Relaxed structures from a DFT study of an O vacancy holding one H in amorphous InGaZnO4 of low density (4.75 g/cm³)

They can include metastable forms and reference structures, such as a clean host or a free molecule. Learned potentials proposed many of the starting structures, and made any amorphous part.

A periodic cell (Ga24HIn24O95Zn24, charge +1), relaxed in r2SCAN:
168
Lattice="13.7735 0 0 0 13.7735 0 0 0 13.7735" pbc="T T T"
O 8.635 8.433 0.012
O 3.483 9.751 0.136
O 0.911 12.257 0.142
Ga 13.146 1.496 0.178
O 11.948 0.118 0.303
O 8.623 2.181 0.426
O 2.543 7.024 0.359
O 5.711 7.742 0.409
O 5.453 2.803 0.587
O 9.852 5.376 0.604
Ga 1.889 10.768 0.636
Ga 2.595 5.194 0.714
In 10.578 8.945 0.669
Ga 7.49 7.145 0.823
Zn 12.568 12.104 0.783
Zn 4.759 1.029 0.852
O 3.033 0.279 1.007
O 6.792 10.859 0.991
Zn 7.017 12.71 0.997
O 12.36 4.873 1.345
O 7.253 5.346 1.49
In 4.022 7.761 1.644
O 8.789 13.36 1.762
O 13.347 2.069 1.915
Zn 5.613 4.181 1.942
O 4.033 5.319 1.935
Ga 10.894 5.794 2.056
O 6.105 0.354 2.168
O 1.474 4.596 2.175
In 8.004 1.423 2.343
Ga 13.583 3.866 2.254
O 11.075 7.573 2.283
O 9.827 10.074 2.296
O 2.363 11.36 2.316
Zn 7.696 9.968 2.4
O 7.685 7.997 2.592
O 11.926 12.482 2.615
O 4.872 9.462 2.832
In 2.409 13.542 2.884
Zn 12.722 0.394 2.964
In 9.948 12.052 2.983
O 7.088 3.147 3.083
Zn 8.141 4.813 3.211
Ga 3.801 10.867 3.309
O 10.091 4.891 3.482
O 3.143 7.449 3.498
Zn 10.061 8.533 3.506
O 3.726 1.395 3.679
In 2.669 5.455 3.695
Ga 5.261 0.346 3.809
H 12.958 4.023 3.8
O 0.648 13.77 3.809
O 4.168 12.598 3.942
O 8.063 11.055 4.046
O 9.459 2.055 4.224
In 11.171 3.412 4.439
Ga 7.531 7.544 4.384
O 7.015 5.829 4.485
O 12.093 1.348 4.684
O 4.005 4.157 4.666
In 4.413 8.561 4.73
O 6.792 0.571 4.775
Zn 7.598 2.41 4.906
O 9.76 12.935 4.934
Ga 3.272 2.518 5.083
O 9.111 8.247 5.056
O 3.373 10.31 5.067
Zn 7.774 12.743 5.054
Ga 10.418 0.774 5.274
O 1.432 2.637 5.326
O 1.431 5.737 5.392
O 6.481 8.672 5.555
In 0.378 0.816 5.682
In 5.58 4.964 5.751
In 8.252 9.991 5.9
Zn 3.253 11.985 5.915
O 4.444 6.991 6.056
O 6.772 3.353 6.223
In 0.366 4.202 6.205
O 12.063 3.836 6.293
O 1.942 13.377 6.391
O 4.028 1.746 6.554
Zn 2.709 6.417 6.665
O 7.39 11.791 6.728
O 10.27 1.534 6.984
Zn 5.78 2.121 7.263
O 4.332 12.749 7.378
Ga 3.156 0.43 7.514
O 13.383 1.609 7.503
In 5.866 7.748 7.459
Ga 11.751 2.502 7.613
O 3.487 4.847 7.684
O 6.046 5.568 7.679
O 9.342 9.869 7.668
O 6.869 0.623 7.797
Ga 6.105 12.73 7.771
Zn 8.726 0.922 7.98
O 0.691 4.248 8.271
O 2.164 7.159 8.409
O 7.691 7.498 8.367
O 4.966 8.963 8.85
In 8.584 11.403 8.797
Zn 0.894 2.202 8.895
Ga 7.398 5.771 8.94
O 2.466 1.137 9.034
O 5.606 2.96 9.024
Ga 4.825 4.628 9.047
Ga 2.144 5.262 8.969
Zn 9.088 8.541 9.091
O 9.494 13.176 9.063
O 12.639 6.813 9.248
O 11.512 3.208 9.312
O 6.571 11.824 9.274
O 8.875 4.984 9.496
Zn 3.439 8.187 9.649
O 8.406 1.813 9.849
In 0.561 7.892 9.766
In 13.093 4.812 9.886
Zn 9.665 3.362 10.14
Ga 6.528 1.937 10.199
O 3.313 4.438 10.201
O 5.969 5.685 10.171
In 6.108 10.064 10.238
O 8.293 9.963 10.352
O 5.436 0.458 10.533
Ga 9.345 0.312 10.617
Zn 3.505 1.056 10.619
O 0.236 2.88 10.626
O 1.186 5.897 10.571
O 2.024 9.091 10.608
O 9.584 7.584 10.769
Zn 12.325 2.093 10.995
O 12.986 9.037 10.999
In 11.622 7.421 11.067
O 10.948 0.888 11.234
Zn 8.95 5.788 11.293
O 3.65 7.146 11.415
O 11.994 5.414 11.51
Ga 2.801 5.44 11.673
O 6.329 8.632 11.774
O 6.564 2.807 11.885
Zn 8.363 8.723 11.907
O 5.352 11.182 11.854
Ga 5.057 12.974 11.885
O 3.202 13.244 11.907
O 9.566 4.005 12.028
In 5.643 6.615 12.048
O 3.474 2.275 12.1
Zn 1.598 2.82 12.103
O 8.638 0.069 12.285
In 2.397 8.46 12.568
Ga 4.891 3.268 12.653
O 7.569 6.059 12.716
O 4.413 5.03 12.789
Ga 12.964 9.396 12.811
Zn 7.237 1.278 12.918
O 0.857 1.224 12.956
O 11.956 2.581 13.026
O 1.778 4.546 12.986
O 11.818 7.914 13.134
In 11.377 4.559 13.207
In 10.268 0.999 13.288
Ga 2.039 13.609 13.275
O 5.927 13.683 13.371
In 5.608 9.837 13.459
In 8.182 4.224 13.649
O 0.848 9.436 13.615
O 11.871 10.542 13.738

A periodic cell (Ga24HIn24O95Zn24, charge +1), relaxed in HSE06:
168
Lattice="13.7735 0 0 0 13.7735 0 0 0 13.7735" pbc="T T T"
O 8.653 8.422 0.015
O 3.473 9.778 0.11
O 0.905 12.25 0.114
Ga 13.133 1.494 0.181
O 11.923 0.131 0.268
O 8.623 2.191 0.413
O 2.541 7.046 0.376
O 5.705 7.752 0.421
O 5.435 2.795 0.568
O 9.884 5.361 0.612
Ga 1.874 10.77 0.626
Ga 2.545 5.223 0.745
In 10.587 8.94 0.673
Zn 4.738 1.02 0.832
Ga 7.481 7.163 0.826
Zn 12.525 12.114 0.762
O 3.005 0.282 1.016
O 6.781 10.839 0.986
Zn 6.994 12.692 0.998
O 12.378 4.881 1.343
O 7.267 5.351 1.473
In 4.028 7.741 1.657
O 8.746 13.352 1.808
O 13.338 2.067 1.912
Zn 5.613 4.201 1.879
O 4.01 5.31 1.929
Ga 10.917 5.795 2.064
O 6.067 0.346 2.155
O 1.451 4.612 2.2
In 7.955 1.412 2.304
Ga 13.57 3.856 2.263
O 11.084 7.575 2.283
O 9.855 10.085 2.297
O 2.326 11.361 2.312
Zn 7.728 9.972 2.389
O 7.674 8.004 2.591
O 11.909 12.508 2.597
O 4.815 9.46 2.837
In 2.405 13.544 2.89
Zn 12.733 0.395 3.005
In 9.949 12.063 2.994
O 7.122 3.138 3.058
Zn 8.152 4.813 3.204
Ga 3.746 10.859 3.317
O 10.111 4.896 3.483
O 3.17 7.418 3.509
Zn 10.109 8.561 3.521
O 3.718 1.385 3.706
In 2.662 5.447 3.711
O 0.666 0.01 3.836
Ga 5.244 0.326 3.803
H 12.941 4.009 3.812
O 4.139 12.587 3.934
O 8.095 11.047 4.049
O 9.491 2.083 4.284
Ga 7.543 7.55 4.379
In 11.164 3.425 4.472
O 7.028 5.835 4.478
O 6.792 0.554 4.735
O 12.111 1.345 4.718
O 3.987 4.163 4.694
In 4.408 8.566 4.731
Zn 7.6 2.39 4.887
O 9.773 12.952 4.934
O 9.119 8.255 5.045
Ga 3.272 2.513 5.106
O 3.342 10.293 5.073
Zn 7.791 12.74 5.056
Ga 10.436 0.782 5.3
O 1.434 2.635 5.366
O 1.426 5.732 5.402
O 6.486 8.669 5.548
In 0.383 0.817 5.708
In 5.593 4.969 5.726
In 8.254 9.987 5.894
Zn 3.214 11.952 5.951
O 4.445 7.016 6.063
O 6.736 3.337 6.18
In 0.374 4.206 6.226
O 12.078 3.833 6.305
O 1.916 13.356 6.427
O 4.014 1.729 6.573
Zn 2.708 6.434 6.671
O 7.382 11.774 6.714
O 10.289 1.514 7.018
Zn 5.78 2.114 7.26
O 4.326 12.731 7.381
Ga 3.148 0.408 7.525
O 13.384 1.603 7.521
In 5.871 7.748 7.454
Ga 11.76 2.502 7.628
O 6.048 5.568 7.646
O 3.483 4.874 7.699
O 9.343 9.875 7.653
O 6.872 0.603 7.768
Ga 6.104 12.712 7.76
Zn 8.729 0.895 7.998
O 0.698 4.26 8.283
O 7.706 7.483 8.32
O 2.152 7.175 8.416
In 8.581 11.383 8.793
Zn 0.898 2.197 8.909
Ga 7.402 5.765 8.899
O 4.99 8.942 8.866
O 2.461 1.116 9.041
O 5.623 2.972 9.015
Ga 4.829 4.635 9.037
Ga 2.147 5.279 8.982
Zn 9.091 8.528 9.069
O 9.484 13.145 9.084
O 11.522 3.223 9.318
O 12.65 6.813 9.262
O 6.575 11.794 9.252
O 8.857 4.968 9.484
Zn 3.432 8.201 9.65
In 0.561 7.895 9.773
O 8.399 1.793 9.852
In 13.113 4.824 9.898
Zn 9.659 3.355 10.132
O 5.975 5.719 10.13
Ga 6.519 1.931 10.19
O 3.329 4.465 10.2
In 6.116 10.058 10.245
O 8.288 9.944 10.334
O 5.437 0.446 10.527
Ga 9.346 0.297 10.622
Zn 3.501 1.036 10.625
O 0.243 2.893 10.633
O 1.2 5.908 10.579
O 2.014 9.086 10.62
O 9.6 7.577 10.756
Zn 12.326 2.111 10.988
O 12.978 9.035 10.994
In 11.629 7.421 11.07
O 10.936 0.917 11.216
Zn 8.947 5.784 11.272
O 3.659 7.166 11.436
O 12.025 5.426 11.524
Ga 2.834 5.453 11.681
O 6.336 8.637 11.789
O 5.36 11.178 11.848
O 6.555 2.789 11.867
Zn 8.373 8.709 11.903
Ga 5.057 12.966 11.882
O 3.207 13.245 11.926
O 9.583 4.017 12.026
In 5.663 6.617 12.017
O 3.474 2.287 12.08
Zn 1.6 2.83 12.12
O 8.656 0.073 12.294
Ga 4.893 3.268 12.633
In 2.4 8.47 12.574
O 4.461 5.037 12.75
O 7.575 6.056 12.704
Ga 12.96 9.4 12.803
Zn 7.237 1.276 12.905
O 0.852 1.234 12.973
O 11.954 2.593 13.03
O 1.814 4.563 12.992
O 11.814 7.924 13.127
In 11.399 4.571 13.205
In 10.272 1.041 13.257
Ga 2.025 13.608 13.278
O 5.929 13.678 13.361
In 5.59 9.836 13.458
In 8.223 4.247 13.65
O 0.841 9.432 13.607
O 11.858 10.536 13.725

A periodic cell (Ga24HIn24O95Zn24, net moment 1 μB), relaxed in r2SCAN:
168
Lattice="13.7735 0 0 0 13.7735 0 0 0 13.7735" pbc="T T T"
O 8.643 8.444 0.017
O 3.485 9.752 0.079
O 0.929 12.241 0.122
O 11.987 0.092 0.311
Ga 13.154 1.507 0.262
O 8.637 2.192 0.408
O 2.517 7.016 0.351
O 5.707 7.738 0.399
O 5.45 2.772 0.553
O 9.829 5.375 0.638
Ga 1.904 10.747 0.601
Ga 2.464 5.189 0.73
In 10.595 8.931 0.688
Ga 7.492 7.147 0.803
Zn 12.614 12.079 0.773
Zn 4.814 0.998 0.887
O 3.096 0.219 0.995
O 6.785 10.869 1.011
Zn 7.08 12.718 1.002
O 7.167 5.345 1.429
O 12.266 4.776 1.501
In 4.031 7.66 1.647
O 8.87 13.396 1.697
Zn 5.535 4.148 1.9
O 3.967 5.291 1.895
O 13.368 2.022 2.003
Ga 10.826 5.766 2.141
O 6.191 0.351 2.215
O 1.388 4.589 2.164
In 8.09 1.467 2.344
O 11.077 7.561 2.294
O 9.823 10.07 2.304
O 2.369 11.307 2.287
Zn 7.718 9.969 2.4
Ga 13.496 3.811 2.484
O 7.695 7.986 2.587
O 11.974 12.413 2.599
O 4.854 9.396 2.814
In 2.427 13.498 2.855
Zn 12.766 0.325 3.042
In 9.989 12.063 2.971
O 7.012 3.136 3.051
Zn 7.943 4.87 3.185
Ga 3.797 10.817 3.286
O 3.132 7.387 3.503
Zn 10.02 8.492 3.501
O 9.831 5.145 3.578
O 3.731 1.356 3.662
In 2.597 5.403 3.683
Ga 5.256 0.3 3.813
O 0.716 13.652 3.83
O 4.179 12.544 3.911
H 13.182 4.047 4.025
O 8.063 11.056 4.053
O 9.36 2.106 4.257
Ga 7.482 7.545 4.384
O 6.808 5.882 4.459
O 3.942 4.108 4.639
In 4.391 8.521 4.722
O 12.218 1.033 4.819
O 9.723 13.046 4.841
O 6.665 0.52 4.932
Zn 7.435 2.349 4.868
O 3.358 10.276 5.047
Zn 7.796 12.764 5.043
Ga 3.241 2.456 5.078
O 9.07 8.226 5.062
Ga 10.465 0.874 5.212
In 10.146 4.004 5.302
O 1.423 2.526 5.391
O 1.398 5.685 5.4
O 6.455 8.694 5.564
In 0.349 0.694 5.721
In 5.445 4.962 5.793
In 8.242 9.995 5.901
Zn 3.255 11.947 5.904
In 0.27 4.118 6.104
O 4.399 7.013 6.105
O 6.696 3.37 6.192
O 11.985 3.82 6.39
O 1.932 13.289 6.446
O 4.024 1.698 6.547
Zn 2.653 6.399 6.643
O 7.439 11.823 6.744
O 10.237 1.573 6.972
Zn 5.766 2.105 7.258
O 4.354 12.718 7.361
Ga 3.156 0.387 7.513
In 5.872 7.755 7.462
O 13.374 1.549 7.564
O 3.549 4.833 7.641
Ga 11.761 2.441 7.663
O 6.084 5.589 7.667
O 9.357 9.874 7.66
Ga 6.122 12.737 7.768
O 6.861 0.643 7.908
Zn 8.737 0.918 7.983
O 0.7 4.211 8.219
O 2.162 7.123 8.398
O 7.712 7.521 8.36
In 8.595 11.409 8.792
Zn 0.907 2.184 8.879
Ga 2.155 5.204 8.917
Ga 7.434 5.789 8.925
O 4.973 8.955 8.866
O 2.48 1.112 9.03
O 5.641 2.964 9.016
Ga 4.868 4.633 9.037
Zn 9.115 8.553 9.094
O 9.515 13.177 9.071
O 12.626 6.746 9.263
O 6.578 11.808 9.265
O 11.519 3.161 9.371
O 8.91 4.992 9.478
Zn 3.436 8.162 9.629
In 0.56 7.825 9.763
O 8.447 1.81 9.867
In 13.117 4.753 9.894
Ga 6.554 1.897 10.163
Zn 9.681 3.366 10.161
O 3.344 4.428 10.156
O 6.008 5.697 10.156
In 6.122 10.062 10.246
O 8.313 9.967 10.354
O 5.445 0.442 10.546
O 1.21 5.846 10.539
Ga 9.381 0.308 10.633
Zn 3.514 1.036 10.61
O 0.254 2.84 10.632
O 2.011 9.056 10.583
O 9.608 7.586 10.768
O 12.984 8.979 10.994
Zn 12.336 2.073 11.056
In 11.639 7.348 11.097
O 10.983 0.832 11.286
Zn 8.961 5.795 11.284
O 3.661 7.134 11.4
Ga 2.839 5.41 11.647
O 12.085 5.365 11.585
O 6.347 8.636 11.781
O 6.58 2.783 11.855
Zn 8.382 8.725 11.909
O 5.379 11.184 11.864
Ga 5.069 12.972 11.907
O 3.212 13.232 11.909
O 9.588 4.04 12.035
In 5.66 6.616 12.031
O 3.47 2.268 12.073
Zn 1.592 2.797 12.112
O 8.646 0.047 12.289
In 2.4 8.44 12.547
Ga 4.903 3.24 12.616
O 4.462 5.008 12.721
O 7.591 6.08 12.701
Ga 12.962 9.368 12.8
Zn 7.255 1.276 12.907
O 1.792 4.54 12.948
O 0.869 1.233 13.025
O 11.961 2.566 13.074
O 11.823 7.886 13.151
In 10.277 0.926 13.339
In 11.391 4.546 13.285
Ga 2.054 13.608 13.28
O 5.958 13.67 13.388
In 5.607 9.836 13.474
In 8.182 4.231 13.637
O 0.849 9.42 13.588
O 11.876 10.524 13.722

A periodic cell (Ga24HIn24O95Zn24, net moment 1 μB), relaxed in HSE06:
168
Lattice="13.7735 0 0 0 13.7735 0 0 0 13.7735" pbc="T T T"
O 8.661 8.432 0.018
O 3.473 9.796 0.044
O 0.92 12.24 0.093
O 11.957 0.114 0.271
Ga 13.147 1.506 0.26
O 8.645 2.2 0.414
O 2.528 7.04 0.373
O 5.703 7.748 0.414
O 5.419 2.769 0.543
O 9.869 5.37 0.629
Ga 1.887 10.755 0.591
Ga 2.451 5.216 0.748
In 10.603 8.931 0.687
Zn 12.56 12.096 0.746
Ga 7.484 7.163 0.805
Zn 4.79 0.992 0.87
O 3.063 0.23 1.005
O 6.772 10.848 1.01
Zn 7.045 12.701 1.022
O 7.194 5.349 1.418
O 12.296 4.793 1.483
In 4.048 7.63 1.67
O 8.808 13.371 1.777
Zn 5.552 4.16 1.857
O 3.966 5.29 1.895
O 13.354 2.026 1.994
Ga 10.857 5.775 2.131
O 6.149 0.355 2.201
O 1.391 4.601 2.179
In 8.059 1.45 2.332
O 11.092 7.569 2.289
O 9.848 10.079 2.305
O 2.334 11.31 2.282
Zn 7.742 9.971 2.392
Ga 13.5 3.811 2.478
O 7.685 7.99 2.586
O 11.951 12.445 2.577
O 4.799 9.392 2.824
In 2.425 13.501 2.864
O 7.049 3.129 3.037
In 9.989 12.068 2.993
Zn 12.777 0.326 3.073
Zn 7.969 4.866 3.179
Ga 3.744 10.809 3.293
O 3.159 7.356 3.52
Zn 10.059 8.514 3.509
O 9.866 5.136 3.558
O 3.722 1.345 3.696
In 2.593 5.395 3.699
Ga 5.242 0.284 3.808
O 4.156 12.533 3.9
O 0.734 13.675 3.853
H 13.169 4.039 4.018
O 8.089 11.037 4.062
O 9.386 2.107 4.293
Ga 7.493 7.548 4.378
O 6.833 5.881 4.453
O 3.921 4.113 4.673
In 4.385 8.527 4.729
O 6.684 0.503 4.877
O 12.224 1.005 4.853
Zn 7.453 2.336 4.866
O 9.737 13.036 4.864
Ga 3.238 2.451 5.106
O 9.079 8.228 5.05
O 3.327 10.26 5.053
Zn 7.809 12.748 5.052
Ga 10.472 0.863 5.243
In 10.197 3.999 5.27
O 1.421 2.525 5.429
O 1.395 5.685 5.408
O 6.46 8.684 5.559
In 0.349 0.693 5.747
In 5.465 4.967 5.764
In 8.246 9.982 5.897
Zn 3.213 11.913 5.941
In 0.288 4.126 6.129
O 4.405 7.028 6.107
O 6.656 3.349 6.161
O 12.012 3.809 6.383
O 1.905 13.266 6.48
O 4.007 1.678 6.57
Zn 2.656 6.413 6.651
O 7.42 11.791 6.736
O 10.254 1.547 7.005
Zn 5.758 2.096 7.264
O 4.342 12.697 7.369
Ga 3.143 0.362 7.527
In 5.874 7.749 7.459
O 13.375 1.541 7.586
O 6.078 5.581 7.641
O 9.356 9.874 7.649
Ga 11.77 2.441 7.667
O 3.534 4.859 7.66
Ga 6.114 12.714 7.76
O 6.86 0.616 7.861
Zn 8.736 0.89 7.997
O 0.702 4.227 8.233
O 7.725 7.496 8.312
O 2.148 7.142 8.403
In 8.585 11.384 8.787
Zn 0.91 2.182 8.893
Ga 2.152 5.227 8.933
Ga 7.429 5.776 8.891
O 4.995 8.931 8.881
O 2.473 1.091 9.04
O 5.648 2.972 9.017
Ga 4.861 4.637 9.028
Zn 9.111 8.533 9.074
O 9.494 13.142 9.093
O 6.577 11.778 9.248
O 12.637 6.758 9.272
O 11.528 3.185 9.363
O 8.883 4.971 9.473
Zn 3.427 8.176 9.633
In 0.559 7.838 9.769
O 8.431 1.791 9.867
In 13.127 4.774 9.896
Zn 9.676 3.356 10.15
O 6.003 5.726 10.121
Ga 6.543 1.903 10.172
O 3.349 4.457 10.161
O 8.302 9.942 10.334
In 6.124 10.055 10.255
O 5.45 0.435 10.543
O 1.214 5.866 10.546
Ga 9.373 0.296 10.634
Zn 3.514 1.018 10.617
O 0.261 2.864 10.636
O 2.003 9.052 10.6
O 9.62 7.575 10.758
Zn 12.344 2.094 11.032
O 12.976 8.988 10.986
In 11.643 7.361 11.093
O 10.968 0.877 11.247
Zn 8.96 5.784 11.268
O 3.666 7.153 11.422
O 12.093 5.385 11.58
Ga 2.858 5.429 11.653
O 6.347 8.638 11.797
O 6.57 2.769 11.855
Zn 8.387 8.709 11.905
O 5.391 11.181 11.861
Ga 5.073 12.966 11.905
O 3.22 13.236 11.927
O 9.603 4.037 12.034
In 5.675 6.617 12.006
O 3.469 2.285 12.05
Zn 1.595 2.814 12.127
O 8.671 0.067 12.302
Ga 4.9 3.245 12.607
In 2.407 8.453 12.56
O 4.492 5.018 12.698
O 7.593 6.074 12.691
Ga 12.96 9.376 12.79
Zn 7.257 1.275 12.914
O 0.866 1.244 13.033
O 1.821 4.562 12.957
O 11.966 2.583 13.068
O 11.821 7.901 13.138
In 10.294 1.005 13.286
In 11.421 4.563 13.274
Ga 2.041 13.609 13.281
O 5.959 13.666 13.382
In 5.588 9.837 13.475
In 8.229 4.253 13.643
O 0.842 9.417 13.583
O 11.862 10.522 13.705

A periodic cell (Ga24HIn24O95Zn24, charge -1), relaxed in r2SCAN:
168
Lattice="13.7735 0 0 0 13.7735 0 0 0 13.7735" pbc="T T T"
O 8.661 8.441 0.015
O 3.487 9.752 0.065
O 0.927 12.219 0.13
Ga 13.133 1.55 0.245
O 11.981 0.118 0.305
O 8.586 2.144 0.364
O 2.53 7.002 0.362
O 5.725 7.726 0.401
O 5.429 2.754 0.536
Ga 1.908 10.725 0.603
Ga 2.466 5.169 0.735
O 9.855 5.378 0.669
In 10.615 8.933 0.684
Ga 7.517 7.136 0.81
Zn 12.666 12.097 0.759
Zn 4.813 0.989 0.91
Zn 7.071 12.703 0.925
O 3.114 0.168 1.009
O 6.791 10.857 0.991
O 7.203 5.345 1.445
O 8.944 13.377 1.517
O 12.267 4.809 1.559
In 4.063 7.607 1.658
Zn 5.561 4.135 1.902
O 3.979 5.273 1.89
O 13.356 2.025 2
O 6.227 0.299 2.227
O 1.392 4.576 2.167
Ga 10.801 5.757 2.22
In 8.062 1.461 2.309
O 11.093 7.574 2.283
O 9.83 10.086 2.291
O 2.357 11.279 2.295
Zn 7.727 9.983 2.394
Ga 13.486 3.808 2.51
O 7.716 8.005 2.588
O 11.988 12.424 2.569
O 4.859 9.382 2.809
In 2.425 13.484 2.87
Zn 12.759 0.35 3.026
O 6.968 3.154 3.029
In 10.01 12.071 2.968
Zn 7.995 4.828 3.23
Ga 3.797 10.798 3.282
O 3.15 7.367 3.508
Zn 10.011 8.484 3.478
O 3.744 1.34 3.656
O 9.81 5.26 3.681
In 2.591 5.387 3.69
Ga 5.271 0.283 3.831
O 0.706 13.648 3.826
O 4.18 12.529 3.903
O 9.214 1.899 4.047
O 8.06 11.096 4.033
H 13.235 4.028 4.056
O 6.772 5.9 4.428
Ga 7.499 7.539 4.38
O 3.937 4.098 4.642
In 4.408 8.511 4.721
O 12.201 1.059 4.784
O 9.777 13.04 4.836
Zn 7.519 2.381 4.855
O 6.631 0.524 4.992
O 3.367 10.264 5.048
Zn 7.849 12.827 5.043
Ga 10.426 0.968 5.123
Ga 3.24 2.443 5.073
O 9.078 8.254 5.06
O 1.428 2.519 5.401
O 1.408 5.683 5.411
O 6.47 8.702 5.563
In 0.321 0.703 5.71
In 5.453 4.955 5.777
In 10.034 4.986 5.93
In 8.238 10.031 5.883
Zn 3.259 11.946 5.892
In 0.261 4.118 6.115
O 4.407 7.017 6.115
O 6.696 3.355 6.154
O 1.925 13.282 6.424
O 4.021 1.683 6.541
O 12.012 3.953 6.487
Zn 2.667 6.386 6.648
O 7.468 11.868 6.739
O 10.201 1.601 6.909
Zn 5.782 2.075 7.202
O 4.359 12.718 7.351
Ga 3.143 0.378 7.503
O 13.328 1.55 7.534
In 5.889 7.747 7.458
Ga 11.719 2.493 7.605
O 3.573 4.831 7.636
O 6.117 5.58 7.645
O 9.347 9.895 7.653
Ga 6.128 12.748 7.762
O 6.869 0.654 7.983
Zn 8.769 0.935 7.986
O 0.728 4.194 8.235
O 2.185 7.105 8.409
O 7.729 7.52 8.356
In 8.611 11.437 8.797
Zn 0.859 2.148 8.863
Ga 2.174 5.177 8.921
Ga 7.465 5.778 8.905
O 4.985 8.941 8.867
O 2.445 1.079 9.019
O 5.64 2.948 8.963
Ga 4.894 4.622 9.021
Zn 9.112 8.573 9.089
O 9.546 13.197 9.103
O 12.651 6.733 9.24
O 6.581 11.788 9.241
O 11.491 3.11 9.381
O 8.931 4.992 9.498
Zn 3.457 8.137 9.639
In 0.583 7.795 9.766
O 8.441 1.807 9.88
In 13.115 4.721 9.892
Ga 6.524 1.834 10.088
O 6.03 5.697 10.134
Zn 9.676 3.358 10.201
O 3.377 4.424 10.152
In 6.136 10.052 10.241
O 8.328 9.982 10.357
O 5.392 0.4 10.511
O 1.225 5.824 10.548
Zn 3.467 1.016 10.608
O 0.23 2.799 10.607
O 2.027 9.033 10.59
Ga 9.36 0.324 10.672
O 9.613 7.599 10.756
O 12.998 8.988 10.967
Zn 12.263 2.092 11.112
In 11.646 7.361 11.06
Zn 8.983 5.801 11.297
O 3.681 7.119 11.41
O 10.874 0.881 11.484
Ga 2.856 5.388 11.647
O 12.063 5.391 11.556
O 6.519 2.73 11.784
O 6.362 8.62 11.775
Zn 8.394 8.726 11.909
O 5.38 11.166 11.856
Ga 5.04 12.951 11.892
O 3.185 13.2 11.908
In 5.685 6.588 12.022
O 3.424 2.254 12.062
Zn 1.529 2.782 12.112
O 9.608 4.063 12.059
O 8.508 13.684 12.248
Ga 4.879 3.205 12.592
In 2.41 8.416 12.555
O 4.479 4.985 12.71
O 7.609 6.074 12.71
Ga 12.967 9.38 12.775
Zn 7.204 1.273 12.854
O 1.807 4.524 12.948
O 12.238 2.752 12.998
O 0.877 1.203 13.055
O 11.827 7.904 13.121
In 11.437 4.596 13.311
Ga 2.055 13.595 13.295
O 5.911 13.663 13.38
In 10.079 0.565 13.514
In 5.607 9.813 13.466
O 0.85 9.404 13.579
In 8.232 4.231 13.671
O 11.889 10.547 13.702
